Relaxed point defects in Sm3SiS6Cl (P21)

Each is one defect in a periodic cell, named by the atoms that it adds and removes. Nearby atoms may have rearranged, and its site needn't be the most stable one. Unless it was free, the lattice is the bulk crystal's, which may come from another functional.

S in place of one Si atom (Cl6S37Si5Sm18, charge +1, atomic moments summing to 0.7 μB), loosely relaxed in r2SCAN:
66
Lattice="-9.8892 0 -0.009 4.7583 0 -8.7661 0 -17.1174 0" pbc="T T T"
Cl 2.834 -11.581 -7.997
Cl 2.782 -5.871 -8.001
Cl 2.738 -0.153 -8.018
S -0.464 -15.805 -7.839
S -0.408 -10.122 -7.819
S -0.453 -4.395 -7.838
Sm 1.959 -8.58 -7.675
Sm 1.909 -2.875 -7.68
Sm 1.915 -14.278 -7.643
S -3.392 -5.852 -7.353
S -3.365 -11.571 -7.336
S -3.398 -0.172 -7.334
Sm -2.755 -14.291 -6.742
Sm -2.748 -8.544 -6.714
Sm -2.766 -2.885 -6.724
S -5.472 -14.416 -6.477
S -5.449 -8.691 -6.499
S -5.482 -2.997 -6.518
Si -0.171 -16.648 -5.89
Si -0.119 -10.951 -5.859
S -0.099 -7.326 -5.879
Si -0.149 -5.228 -5.886
S -0.124 -1.622 -5.878
S -0.084 -13.046 -5.832
Sm -5.556 -0.071 -5.681
Sm -5.484 -11.395 -5.625
Sm -5.505 -5.723 -5.6
S 1.677 -15.825 -5.213
S 1.731 -10.126 -5.203
S 1.698 -4.399 -5.228
S -1.677 -15.821 -4.616
S -1.62 -10.096 -4.605
S -1.647 -4.394 -4.612
S -3.394 -12.827 -4.301
S -3.478 -7.238 -4.167
S -3.528 -1.516 -4.187
S -6.823 -7.254 -3.553
S -6.85 -1.513 -3.557
S -6.667 -13.018 -3.448
Sm 0.388 -8.535 -3.193
Sm 0.359 -2.88 -3.184
Sm 0.305 -14.358 -3.146
S -5.096 -15.896 -2.944
S -5.012 -10.177 -2.901
Si -4.971 -8.081 -2.896
S -5.037 -4.455 -2.915
Si -5.008 -2.363 -2.906
S -4.866 -13.857 -2.827
S 0.394 -11.638 -2.328
S 0.336 -5.834 -2.279
S 0.305 -0.132 -2.266
Sm -2.336 -11.396 -2.053
Sm -2.376 -5.706 -2.06
Sm -2.388 -0.06 -2.072
S -1.923 -14.415 -1.501
S -1.704 -8.737 -1.423
S -1.765 -3.005 -1.441
Sm -7.069 -11.371 -1.071
Sm -7.047 -5.721 -1.11
Sm -7.118 -0.051 -1.056
S -4.707 -1.515 -0.96
S -4.668 -7.246 -0.947
Cl -7.929 -14.454 -0.79
Cl -7.914 -8.708 -0.772
Cl -7.917 -3.01 -0.789
S -4.703 -12.813 -0.718

Sm in place of one Cl atom (Cl5S36Si6Sm19, charge +2), relaxed in r2SCAN:
66
Lattice="-9.8892 0 -0.009 4.7583 0 -8.7661 0 -17.1174 0" pbc="T T T"
Cl 2.743 -11.612 -7.995
Cl 2.808 -5.849 -8.009
Cl 2.762 -0.15 -8.021
S -0.487 -15.861 -7.832
S -0.416 -10.085 -7.83
S -0.44 -4.399 -7.843
Sm 1.947 -8.512 -7.659
Sm 1.923 -2.882 -7.693
Sm 1.757 -14.358 -7.641
S -3.35 -11.629 -7.372
S -3.388 -5.838 -7.36
S -3.385 -0.101 -7.343
Sm -2.73 -8.47 -6.744
Sm -2.741 -2.867 -6.743
Sm -2.605 -14.396 -6.626
S -5.496 -14.413 -6.489
S -5.436 -8.717 -6.502
S -5.463 -2.962 -6.519
Si -0.142 -16.719 -5.882
S -0.089 -13.025 -5.86
Si -0.122 -10.915 -5.883
S -0.098 -7.309 -5.873
Si -0.136 -5.211 -5.886
S -0.103 -1.671 -5.879
Sm -5.491 -5.677 -5.593
Sm -5.504 -0.14 -5.624
Sm -5.484 -11.333 -5.487
S 1.737 -15.897 -5.279
S 1.717 -10.098 -5.201
S 1.719 -4.4 -5.233
S -1.591 -15.875 -4.569
S -1.633 -10.085 -4.634
S -1.632 -4.381 -4.617
S -3.482 -12.978 -4.188
S -3.465 -7.217 -4.176
S -3.496 -1.569 -4.179
S -6.822 -7.239 -3.567
S -6.82 -12.974 -3.547
S -6.842 -1.554 -3.545
Sm 0.501 -14.423 -3.296
Sm 0.367 -8.481 -3.187
Sm 0.405 -2.884 -3.177
S -5.014 -15.904 -2.916
Si -4.974 -13.824 -2.905
S -4.98 -10.135 -2.927
Si -4.965 -8.021 -2.904
S -5.02 -4.467 -2.906
Si -4.996 -2.377 -2.885
S 0.337 -5.826 -2.282
S 0.357 -0.105 -2.266
S 0.352 -11.629 -2.248
Sm -2.436 -11.34 -2.149
Sm -2.378 -5.671 -2.064
Sm -2.371 -0.135 -2.063
S -1.767 -14.45 -1.45
S -1.734 -8.735 -1.423
S -1.732 -2.98 -1.445
Sm -6.895 -11.379 -1.161
Sm -7.07 -17.088 -1.114
Sm -7.047 -5.694 -1.117
S -4.636 -12.971 -0.963
S -4.673 -7.229 -0.945
S -4.698 -1.542 -0.939
Cl -7.902 -8.736 -0.793
Cl -7.909 -2.997 -0.779
Sm -9.728 -13.224 -0.059

Sm in place of one Cl atom (Cl5S36Si6Sm19, charge +4), loosely relaxed in r2SCAN:
66
Lattice="-9.8892 0 -0.009 4.7583 0 -8.7661 0 -17.1174 0" pbc="T T T"
Cl 2.85 -5.868 -8.057
Cl 2.768 -11.527 -8.006
Cl 2.72 -0.132 -8.015
S -0.365 -4.427 -7.893
S -0.513 -15.778 -7.807
S -0.483 -10.047 -7.814
Sm 1.982 -8.565 -7.709
Sm 1.982 -2.885 -7.747
S -3.533 -16.668 -7.581
Sm 1.75 -14.246 -7.639
S -3.432 -12.041 -7.601
S -3.342 -5.753 -7.392
Sm -2.676 -2.978 -6.762
Sm -2.645 -8.335 -6.739
S -5.356 -8.702 -6.605
S -5.394 -2.879 -6.606
S -5.63 -14.302 -6.416
Sm -2.672 -14.333 -6.274
Si -0.099 -16.727 -5.932
S -0.169 -12.982 -5.944
Si -0.156 -10.868 -5.876
S -0.006 -7.32 -5.897
Si -0.054 -5.224 -5.935
S -0.069 -1.677 -5.935
Sm -5.443 -11.267 -5.748
Sm -5.512 -0.101 -5.695
Sm -5.473 -5.665 -5.636
S 1.731 -15.849 -5.28
S 1.796 -4.394 -5.29
S 1.72 -10.177 -5.152
S -1.553 -4.417 -4.652
S -1.692 -10.111 -4.643
S -1.592 -16.063 -4.545
S -3.461 -1.573 -4.263
S -3.474 -7.225 -4.198
S -3.816 -12.937 -4.049
S -6.821 -7.229 -3.622
S -6.825 -1.524 -3.603
Sm 0.277 -14.281 -3.527
Sm 0.388 -8.438 -3.217
Sm 0.504 -3.013 -3.193
S -5.044 -10.188 -3.011
Si -4.993 -8.074 -2.955
S -4.991 -4.465 -2.977
Si -4.961 -2.377 -2.97
S -4.65 -16.007 -2.946
Si -4.942 -13.988 -2.553
S 0.382 -5.783 -2.302
S -7.102 -14.021 -2.226
S 0.35 -11.865 -2.174
Sm -2.373 -11.343 -2.08
Sm -2.366 -5.696 -2.096
S 0.487 -16.757 -2.024
Sm -2.256 -0.198 -2.048
S -1.875 -14.4 -1.454
S -1.701 -8.715 -1.467
S -1.633 -2.959 -1.509
Sm -6.796 -16.997 -1.286
Sm -6.974 -5.668 -1.173
Sm -6.973 -11.326 -1.121
S -4.668 -7.273 -0.995
S -4.623 -1.601 -0.999
S -4.577 -12.822 -0.818
Cl -7.939 -8.728 -0.797
Cl -7.844 -2.905 -0.796
Sm -9.471 -14.37 -0.196

Sm in place of one Cl atom (Cl5S36Si6Sm19, charge +3, atomic moments summing to 0.4 μB), relaxed in r2SCAN:
66
Lattice="-9.8892 0 -0.009 4.7583 0 -8.7661 0 -17.1174 0" pbc="T T T"
Cl 2.728 -11.626 -7.986
Cl 2.825 -5.844 -8.01
Cl 2.746 -0.143 -8.017
S -0.519 -15.867 -7.842
S -0.401 -10.073 -7.828
S -0.436 -4.402 -7.847
Sm 1.964 -8.496 -7.652
Sm 1.928 -2.893 -7.695
Sm 1.737 -14.379 -7.647
S -3.307 -11.685 -7.399
S -3.386 -5.82 -7.365
S -3.405 -0.073 -7.352
Sm -2.712 -8.436 -6.738
Sm -2.741 -2.881 -6.733
Sm -2.639 -14.425 -6.563
S -5.507 -14.402 -6.491
S -5.412 -8.754 -6.506
S -5.46 -2.951 -6.521
Si -0.156 -16.734 -5.894
S -0.107 -13.033 -5.871
Si -0.125 -10.916 -5.881
S -0.086 -7.305 -5.876
Si -0.13 -5.207 -5.889
S -0.11 -1.68 -5.892
Sm -5.484 -5.662 -5.593
Sm -5.52 -0.154 -5.627
Sm -5.494 -11.336 -5.472
S 1.712 -15.898 -5.282
S 1.718 -10.106 -5.195
S 1.725 -4.398 -5.237
S -1.613 -15.912 -4.562
S -1.637 -10.087 -4.635
S -1.626 -4.382 -4.617
S -3.497 -12.989 -4.169
S -3.45 -7.205 -4.18
S -3.489 -1.567 -4.188
S -6.815 -7.234 -3.578
S -6.834 -1.582 -3.555
S -6.841 -12.997 -3.48
Sm 0.421 -14.418 -3.34
Sm 0.362 -8.448 -3.203
Sm 0.411 -2.893 -3.187
S -5.022 -15.921 -2.892
Si -4.981 -13.843 -2.877
S -4.964 -10.118 -2.942
Si -4.954 -7.997 -2.913
S -5.005 -4.48 -2.915
Si -4.979 -2.396 -2.904
S 0.37 -11.633 -2.251
S 0.347 -5.807 -2.285
S 0.383 -0.066 -2.263
Sm -2.447 -11.314 -2.151
Sm -2.369 -5.659 -2.062
Sm -2.36 -0.158 -2.053
S -1.768 -14.452 -1.451
S -1.723 -8.737 -1.422
S -1.71 -2.968 -1.447
Sm -6.862 -11.269 -1.182
Sm -7.033 -5.685 -1.122
Sm -7.039 -0.088 -1.11
S -4.671 -12.969 -0.94
S -4.665 -7.227 -0.949
S -4.675 -1.581 -0.947
Cl -7.909 -8.703 -0.792
Cl -7.907 -2.971 -0.772
Sm -9.782 -13.161 -0.052

Sm in place of one Cl atom (Cl5S36Si6Sm19, charge +1, atomic moments summing to 0.6 μB), loosely relaxed in r2SCAN:
66
Lattice="-9.8892 0 -0.009 4.7583 0 -8.7661 0 -17.1174 0" pbc="T T T"
Cl 2.808 -11.649 -7.988
Cl 2.801 -5.857 -8.005
Cl 2.793 -0.168 -8.018
S -0.476 -15.837 -7.853
S -0.412 -10.08 -7.829
S -0.438 -4.402 -7.843
Sm 1.951 -8.529 -7.662
Sm 1.929 -2.874 -7.687
Sm 1.831 -14.342 -7.638
S -3.378 -11.568 -7.361
S -3.387 -5.853 -7.358
S -3.375 -0.134 -7.355
Sm -2.745 -8.504 -6.73
Sm -2.743 -2.864 -6.743
Sm -2.626 -14.332 -6.623
S -5.487 -14.42 -6.476
S -5.451 -8.715 -6.486
S -5.459 -2.969 -6.509
Si -0.164 -16.709 -5.912
S -0.08 -13.018 -5.889
Si -0.123 -10.918 -5.885
S -0.1 -7.314 -5.872
Si -0.139 -5.215 -5.885
S -0.111 -1.667 -5.892
Sm -5.489 -5.684 -5.594
Sm -5.481 -0.083 -5.612
Sm -5.499 -11.37 -5.499
S 1.715 -15.904 -5.29
S 1.719 -10.102 -5.211
S 1.715 -4.399 -5.231
S -1.629 -15.91 -4.591
S -1.632 -10.094 -4.625
S -1.634 -4.38 -4.617
S -3.489 -12.956 -4.169
S -3.466 -7.218 -4.176
S -3.497 -1.563 -4.167
S -6.823 -7.25 -3.565
S -6.833 -12.977 -3.514
S -6.843 -1.536 -3.547
Sm 0.42 -14.408 -3.356
Sm 0.367 -8.521 -3.18
Sm 0.394 -2.873 -3.183
S -5.01 -15.883 -2.902
Si -4.976 -13.798 -2.88
S -4.961 -10.143 -2.937
Si -4.964 -8.036 -2.908
S -5.031 -4.465 -2.9
Si -5.004 -2.37 -2.882
S 0.366 -11.597 -2.263
S 0.335 -5.844 -2.285
S 0.338 -0.114 -2.279
Sm -2.383 -11.379 -2.113
Sm -2.371 -5.683 -2.064
Sm -2.382 -0.094 -2.055
S -1.774 -14.443 -1.475
S -1.734 -8.741 -1.418
S -1.737 -2.989 -1.442
Sm -7.089 -17.059 -1.117
Sm -6.911 -11.341 -1.131
Sm -7.056 -5.711 -1.113
S -4.671 -7.236 -0.95
S -4.65 -12.955 -0.936
S -4.71 -1.529 -0.938
Cl -7.911 -8.704 -0.781
Cl -7.916 -3.019 -0.789
Sm -9.619 -13.316 -0.106

Sm in place of one S atom (Cl6S35Si6Sm19, charge +1, atomic moments summing to 1.2 μB), loosely relaxed in r2SCAN:
66
Lattice="-9.8892 0 -0.009 4.7583 0 -8.7661 0 -17.1174 0" pbc="T T T"
Cl 2.886 -0.089 -8.091
S -0.305 -15.929 -7.969
Cl 2.757 -5.82 -7.947
Sm 2.023 -14.352 -7.758
Cl 2.793 -11.68 -7.812
S -0.457 -10.052 -7.794
S -0.455 -4.399 -7.809
Sm 1.922 -2.852 -7.656
Sm 1.874 -8.454 -7.536
S -3.387 -0.192 -7.48
S -3.405 -5.872 -7.33
Sm -2.673 -14.571 -7.175
S -3.331 -11.741 -7.129
Sm -2.771 -2.883 -6.758
Sm -2.795 -8.532 -6.658
S -5.487 -8.73 -6.455
S -5.469 -3.005 -6.514
S -5.296 -14.406 -6.334
Si -0.105 -16.641 -5.967
S -0.035 -13.033 -5.917
Si -0.14 -10.92 -5.879
S -0.139 -1.607 -5.873
S -0.175 -7.314 -5.774
Si -0.182 -5.212 -5.84
Sm -5.451 -17.104 -5.586
Sm -5.506 -5.715 -5.563
Sm -5.594 -11.422 -5.482
S 1.732 -15.816 -5.295
S 1.672 -4.396 -5.191
S 1.653 -10.069 -5.146
S -1.684 -15.756 -4.762
S -1.696 -10.195 -4.557
S -1.687 -4.371 -4.592
Sm -2.568 -12.953 -4.47
S -3.482 -1.542 -4.21
S -3.49 -7.265 -4.118
S -6.841 -1.579 -3.642
S -6.896 -12.89 -3.48
S -6.855 -7.292 -3.517
Sm 0.414 -14.277 -3.267
Sm 0.315 -2.846 -3.182
Sm 0.317 -8.595 -3.06
S -5.083 -15.813 -2.904
Si -4.995 -8.09 -2.851
S -5.033 -4.481 -2.922
Si -4.991 -2.389 -2.95
Si -4.933 -13.629 -2.839
S -5 -10.205 -2.844
S 0.262 -0.106 -2.384
S 0.231 -11.527 -2.153
S 0.3 -5.874 -2.246
Sm -2.466 -17.096 -2.124
Sm -2.394 -5.689 -2.015
S -1.934 -14.294 -1.713
Sm -2.496 -11.272 -1.696
S -1.765 -3.002 -1.41
S -1.777 -8.651 -1.281
Sm -7.068 -0.073 -1.275
Sm -7.091 -5.717 -1.103
Cl -8.013 -14.496 -0.974
Sm -7.134 -11.429 -1.029
S -4.699 -1.559 -1.004
S -4.72 -7.229 -0.91
Cl -7.919 -3.022 -0.832
S -4.838 -12.98 -0.728
Cl -7.939 -8.756 -0.701

Sm in place of one S atom (Cl6S35Si6Sm19, charge +3), relaxed in r2SCAN:
66
Lattice="-9.8892 0 -0.009 4.7583 0 -8.7661 0 -17.1174 0" pbc="T T T"
Sm -5.139 -13.048 -8.704
Cl 2.853 -5.9 -7.982
Cl 2.731 -0.22 -8.016
Cl 2.592 -11.643 -7.899
S -0.632 -16.011 -7.76
S -0.421 -10.144 -7.777
S -0.375 -4.498 -7.817
Sm 1.96 -2.946 -7.688
Sm 1.755 -14.515 -7.609
Sm 1.953 -8.576 -7.636
S -3.356 -11.604 -7.31
S -3.346 -5.876 -7.321
Sm -2.693 -8.532 -6.689
Sm -2.678 -3.13 -6.653
S -5.421 -14.664 -6.595
Sm -2.656 -14.318 -6.57
S -5.395 -2.919 -6.585
S -5.425 -8.726 -6.454
Si -0.05 -5.295 -5.855
S -0.124 -1.774 -5.856
Si -0.198 -16.823 -5.83
S -0.077 -13.1 -5.828
Si -0.121 -10.981 -5.827
S -0.045 -7.385 -5.835
Sm -5.479 -5.761 -5.578
Sm -5.574 -0.18 -5.606
Sm -5.507 -11.29 -5.389
S 1.679 -15.99 -5.229
S 1.789 -4.45 -5.211
S 1.715 -10.142 -5.146
S -1.664 -15.966 -4.551
S -1.624 -10.141 -4.582
S -1.546 -4.505 -4.555
S -3.452 -1.596 -4.256
S -3.52 -13 -4.158
S -3.432 -7.281 -4.141
S -6.788 -1.677 -3.569
S -6.837 -13.024 -3.526
S -6.794 -7.281 -3.526
Sm 0.377 -14.452 -3.29
Sm 0.389 -8.523 -3.144
Sm 0.444 -2.968 -3.136
S -5.01 -15.969 -2.922
Si -4.995 -13.875 -2.881
S -4.966 -10.168 -2.856
Si -4.937 -8.054 -2.864
S -4.945 -4.544 -2.931
Si -4.904 -2.462 -2.945
S 0.369 -11.678 -2.26
S 0.397 -5.859 -2.221
S 0.397 -0.187 -2.218
Sm -2.412 -11.407 -2.099
Sm -2.33 -0.204 -2.081
Sm -2.328 -5.749 -2.022
S -1.757 -14.495 -1.431
S -1.696 -8.794 -1.377
S -1.7 -3.044 -1.447
Sm -6.952 -0.175 -1.22
Sm -6.891 -11.36 -1.132
Sm -6.988 -5.722 -1.096
S -4.614 -1.651 -0.984
S -4.672 -13.043 -0.93
S -4.639 -7.275 -0.906
Cl -7.875 -8.757 -0.753
Cl -7.813 -14.628 -0.706
Cl -7.835 -2.956 -0.692

Sm in place of one S atom (Cl6S35Si6Sm19, charge +5), relaxed in r2SCAN:
66
Lattice="-9.8892 0 -0.009 4.7583 0 -8.7661 0 -17.1174 0" pbc="T T T"
Cl 2.619 -0.184 -8.18
Sm 1.569 -14.558 -8.057
Cl 2.791 -5.792 -8.075
S -0.455 -4.475 -7.85
Sm 1.807 -2.974 -7.889
S -0.723 -16.016 -7.814
S -0.365 -10.101 -7.846
Sm 1.879 -8.415 -7.685
Cl 3.358 -12.659 -7.28
S -3.352 -5.826 -7.322
S -3.384 -11.465 -7.225
S -4.293 -15.984 -6.913
S -5.452 -3.125 -6.845
Sm -2.403 -13.994 -6.726
Sm -2.636 -8.486 -6.72
Sm -2.695 -3.196 -6.674
S -5.435 -8.511 -6.625
Si -0.208 -16.735 -5.857
S 0.097 -13.042 -5.858
Si -0.069 -10.93 -5.908
Si -0.074 -5.248 -5.872
S -0.095 -1.676 -5.868
S -0.076 -7.33 -5.828
Sm -5.805 -0.783 -5.798
Sm -5.535 -5.799 -5.62
S 1.765 -15.882 -5.365
Sm -5.809 -14.501 -5.378
Sm -5.444 -10.87 -5.385
S 1.753 -10.046 -5.279
S 1.762 -4.377 -5.283
S -1.573 -15.757 -4.605
S -1.577 -10.124 -4.621
S -1.561 -4.452 -4.571
S -3.573 -1.573 -4.344
S -3.675 -12.972 -4.244
S -3.472 -7.29 -4.163
S -6.823 -12.829 -3.456
S -6.823 -7.27 -3.535
S -6.884 -1.617 -3.487
Sm 0.39 -8.527 -3.156
Sm 0.391 -14.279 -3.09
Sm 0.423 -2.976 -3.141
S -5.013 -4.501 -2.967
S -5.125 -15.787 -2.877
Si -4.969 -2.428 -2.939
Si -4.965 -8.029 -2.842
Si -4.982 -13.691 -2.65
S -5.005 -10.128 -2.728
S 0.357 -0.083 -2.282
S 0.328 -11.561 -2.228
S 0.359 -5.803 -2.245
Sm -2.365 -0.127 -2.232
Sm -2.328 -11.335 -2.146
Sm -2.371 -5.727 -2.094
S -1.889 -14.401 -1.592
S -1.8 -2.963 -1.584
S -1.723 -8.78 -1.376
Sm -7.111 -0.02 -1.184
Sm -7.039 -5.689 -1.126
Sm -7.161 -11.281 -0.992
S -4.693 -1.514 -1.041
S -4.671 -7.183 -0.917
Cl -7.841 -14.355 -0.755
S -4.698 -12.774 -0.784
Cl -7.93 -8.643 -0.733
Cl -7.896 -2.841 -0.664

Sm in place of one S atom (Cl6S35Si6Sm19, charge -1), loosely relaxed in r2SCAN:
66
Lattice="-9.8892 0 -0.009 4.7583 0 -8.7661 0 -17.1174 0" pbc="T T T"
Cl 2.947 -0.151 -8.062
S -0.19 -15.992 -7.946
Cl 2.76 -5.871 -7.943
Cl 2.749 -11.664 -7.83
S -0.468 -10.071 -7.784
S -0.432 -4.403 -7.804
Sm 2.102 -14.356 -7.73
Sm 1.896 -8.547 -7.604
Sm 1.958 -2.856 -7.64
S -3.319 -0.224 -7.475
S -3.376 -5.918 -7.318
Sm -2.463 -14.506 -7.237
S -3.332 -11.67 -7.132
Sm -2.741 -2.869 -6.749
Sm -2.811 -8.638 -6.629
S -5.506 -8.73 -6.452
S -5.431 -3.052 -6.518
S -5.202 -14.398 -6.37
Si -0.05 -16.638 -5.928
S -0.037 -13.053 -5.938
Si -0.151 -10.951 -5.873
S -0.14 -7.341 -5.8
Si -0.157 -5.242 -5.844
S -0.091 -1.618 -5.838
Sm -5.395 -17.043 -5.595
Sm -5.486 -5.756 -5.576
Sm -5.631 -11.515 -5.53
S 1.776 -15.807 -5.238
S 1.643 -10.097 -5.159
S 1.695 -4.419 -5.188
S -1.656 -15.766 -4.775
S -1.662 -4.398 -4.593
Sm -2.648 -12.99 -4.481
S -1.677 -10.235 -4.524
S -3.461 -1.539 -4.194
S -3.481 -7.29 -4.129
S -6.82 -1.574 -3.647
S -6.826 -7.322 -3.51
S -6.931 -12.895 -3.446
Sm 0.345 -14.176 -3.28
Sm 0.322 -2.859 -3.165
Sm 0.345 -8.645 -3.057
S -5.086 -15.792 -2.916
S -4.965 -10.244 -2.855
Si -4.97 -8.136 -2.855
S -5.018 -4.49 -2.924
Si -4.98 -2.388 -2.945
Si -4.962 -13.59 -2.823
S 0.25 -0.175 -2.373
S 0.335 -5.892 -2.251
Sm -2.457 -17.032 -2.108
S 0.301 -11.458 -2.113
Sm -2.359 -5.744 -2.019
Sm -2.426 -11.378 -1.77
S -1.966 -14.294 -1.699
S -1.767 -3.071 -1.392
S -1.758 -8.644 -1.334
Sm -7.087 -0.018 -1.281
Sm -7.072 -5.758 -1.082
Sm -7.097 -11.416 -0.999
S -4.697 -1.55 -1.004
Cl -8.192 -14.543 -0.945
S -4.693 -7.258 -0.918
Cl -7.894 -3.066 -0.83
S -4.949 -13.087 -0.662
Cl -7.904 -8.709 -0.686

Sm in place of one S atom (Cl6S35Si6Sm19, charge -3), loosely relaxed in r2SCAN:
66
Lattice="-9.8892 0 -0.009 4.7583 0 -8.7661 0 -17.1174 0" pbc="T T T"
Cl 2.731 -5.819 -8.059
Cl 2.756 -0.135 -8.093
Cl 2.74 -11.513 -8.019
S -0.485 -15.859 -7.889
Sm 1.819 -14.32 -7.817
S -0.515 -10.097 -7.802
S -0.461 -4.379 -7.834
Sm 1.907 -8.597 -7.75
Sm 1.92 -2.866 -7.734
S -3.529 -11.602 -7.29
S -3.374 -5.823 -7.307
S -3.347 -0.177 -7.341
Sm -2.684 -14.356 -6.718
Sm -2.801 -8.561 -6.691
Sm -2.772 -2.891 -6.719
S -5.486 -3.047 -6.57
S -5.536 -8.518 -6.546
Si -0.108 -16.638 -5.943
S -0.083 -13.036 -5.886
Si -0.156 -10.937 -5.876
S -0.105 -7.316 -5.899
Si -0.139 -5.229 -5.9
S -0.075 -1.612 -5.892
Sm -5.512 -0.34 -5.7
Sm -5.547 -5.766 -5.644
Sm -5.529 -11.104 -5.463
S 1.788 -15.904 -5.262
Sm -5.818 -14.365 -5.337
S 1.708 -4.407 -5.257
S 1.668 -10.072 -5.232
S -1.557 -15.817 -4.621
S -1.645 -10.103 -4.602
S -1.615 -4.394 -4.612
S -3.546 -12.935 -4.213
S -3.518 -7.251 -4.166
S -3.489 -1.59 -4.164
S -6.839 -7.252 -3.516
S -6.827 -1.618 -3.513
S -6.893 -12.792 -3.388
Sm 0.419 -14.279 -3.176
Sm 0.386 -8.568 -3.174
Sm 0.409 -2.904 -3.177
Si -4.992 -8.051 -2.851
S -5.021 -4.503 -2.887
Si -4.973 -2.419 -2.868
S -5.096 -15.864 -2.812
Si -4.984 -13.751 -2.811
S -5.034 -10.132 -2.77
S 0.314 -11.515 -2.26
S 0.37 -5.815 -2.289
S 0.357 -0.14 -2.292
Sm -2.359 -11.412 -2.075
Sm -2.332 -5.743 -2.085
Sm -2.351 -0.015 -2.099
S -1.744 -14.404 -1.505
S -1.739 -8.661 -1.474
S -1.726 -2.986 -1.481
Sm -7.072 -0.051 -1.066
Sm -7.144 -11.4 -0.961
Sm -7.065 -5.736 -1.045
S -4.698 -12.888 -0.896
S -4.67 -7.213 -0.92
S -4.66 -1.564 -0.943
Cl -7.915 -3.016 -0.764
Cl -7.984 -14.429 -0.734
Cl -7.935 -8.671 -0.735

Sm in place of one S atom (Cl6S35Si6Sm19, charge +2, atomic moments summing to 0.7 μB), relaxed in r2SCAN:
66
Lattice="-9.8892 0 -0.009 4.7583 0 -8.7661 0 -17.1174 0" pbc="T T T"
Sm -5.143 -13.095 -8.725
Cl 2.844 -5.902 -7.983
Cl 2.772 -0.229 -7.999
Cl 2.611 -11.614 -7.904
S -0.582 -16.001 -7.784
S -0.428 -10.138 -7.784
S -0.377 -4.493 -7.818
Sm 1.966 -2.944 -7.68
Sm 1.807 -14.482 -7.626
Sm 1.945 -8.581 -7.637
S -3.364 -11.593 -7.302
S -3.344 -5.887 -7.326
Sm -2.71 -8.554 -6.687
Sm -2.679 -3.081 -6.678
Sm -2.607 -14.295 -6.589
S -5.399 -2.942 -6.563
S -5.371 -14.666 -6.55
S -5.439 -8.717 -6.459
Si -0.064 -5.29 -5.854
S -0.102 -1.762 -5.856
Si -0.167 -16.806 -5.848
S -0.065 -13.092 -5.832
Si -0.123 -10.979 -5.834
S -0.057 -7.381 -5.833
Sm -5.471 -5.756 -5.584
Sm -5.543 -0.174 -5.582
Sm -5.507 -11.325 -5.444
S 1.696 -15.967 -5.22
S 1.711 -10.139 -5.153
S 1.781 -4.455 -5.208
S -1.666 -15.982 -4.581
S -1.624 -10.137 -4.584
S -1.558 -4.487 -4.564
S -3.508 -13.005 -4.157
S -3.453 -1.604 -4.235
S -3.439 -7.282 -4.145
S -6.794 -1.661 -3.55
S -6.827 -13.021 -3.535
S -6.797 -7.284 -3.53
Sm 0.347 -14.452 -3.266
Sm 0.39 -8.55 -3.142
Sm 0.43 -2.954 -3.141
S -5.02 -15.966 -2.893
Si -4.99 -13.87 -2.879
S -4.982 -10.177 -2.872
Si -4.941 -8.072 -2.87
S -4.956 -4.544 -2.922
Si -4.916 -2.459 -2.93
S 0.349 -11.671 -2.265
S 0.387 -5.874 -2.233
S 0.379 -0.2 -2.203
Sm -2.431 -11.402 -2.106
Sm -2.352 -0.162 -2.072
Sm -2.33 -5.75 -2.029
S -1.777 -14.526 -1.452
S -1.709 -8.786 -1.384
S -1.71 -3.053 -1.442
Sm -6.929 -11.387 -1.104
Sm -7.002 -5.74 -1.093
Sm -6.993 -0.2 -1.138
S -4.62 -1.651 -0.97
S -4.66 -13.016 -0.936
S -4.643 -7.279 -0.913
Cl -7.88 -8.757 -0.751
Cl -7.741 -14.604 -0.713
Cl -7.852 -3.007 -0.723

Sm in place of one S atom (Cl6S35Si6Sm19, charge +4, atomic moments summing to 0.4 μB), relaxed in r2SCAN:
66
Lattice="-9.8892 0 -0.009 4.7583 0 -8.7661 0 -17.1174 0" pbc="T T T"
Sm -5.138 -13.072 -8.716
Cl 2.857 -5.888 -7.982
Cl 2.722 -0.207 -8.009
Cl 2.61 -11.686 -7.886
S -0.41 -10.146 -7.782
S -0.373 -4.502 -7.815
S -0.673 -16.033 -7.747
Sm 1.956 -2.951 -7.691
Sm 1.688 -14.54 -7.637
Sm 1.955 -8.553 -7.624
S -3.358 -11.624 -7.324
S -3.353 -5.872 -7.322
Sm -2.686 -8.519 -6.692
S -5.429 -14.637 -6.576
Sm -2.683 -3.173 -6.648
S -5.394 -2.899 -6.594
Sm -2.628 -14.295 -6.531
S -5.418 -8.724 -6.46
Si -0.045 -5.297 -5.853
S -0.137 -1.783 -5.851
Si -0.199 -16.838 -5.814
S -0.072 -13.097 -5.826
Si -0.113 -10.972 -5.83
S -0.045 -7.385 -5.832
Sm -5.486 -5.769 -5.576
Sm -5.565 -0.204 -5.599
Sm -5.506 -11.275 -5.396
S 1.678 -15.989 -5.234
S 1.794 -4.449 -5.21
S 1.719 -10.138 -5.141
S -1.62 -10.141 -4.585
S -1.666 -15.962 -4.544
S -1.543 -4.516 -4.549
S -3.444 -1.608 -4.256
S -3.508 -12.995 -4.151
S -3.429 -7.277 -4.141
S -6.79 -1.684 -3.585
S -6.833 -13.018 -3.539
S -6.796 -7.28 -3.524
Sm 0.393 -14.461 -3.282
Sm 0.387 -8.502 -3.144
Sm 0.442 -2.99 -3.13
S -4.998 -15.969 -2.938
Si -4.995 -13.874 -2.891
S -4.965 -10.158 -2.864
Si -4.935 -8.041 -2.862
S -4.949 -4.548 -2.934
Si -4.903 -2.47 -2.95
S 0.367 -11.689 -2.241
S 0.395 -5.85 -2.212
S 0.403 -0.183 -2.217
Sm -2.444 -11.365 -2.109
Sm -2.328 -0.223 -2.072
Sm -2.335 -5.747 -2.017
S -1.76 -14.512 -1.411
S -1.702 -8.792 -1.372
S -1.703 -3.037 -1.447
Sm -6.943 -0.173 -1.265
Sm -6.879 -11.342 -1.151
Sm -6.982 -5.721 -1.096
S -4.62 -1.651 -0.991
S -4.671 -13.037 -0.938
S -4.64 -7.273 -0.901
Cl -7.877 -8.756 -0.751
Cl -7.789 -14.611 -0.725
Cl -7.833 -2.941 -0.686
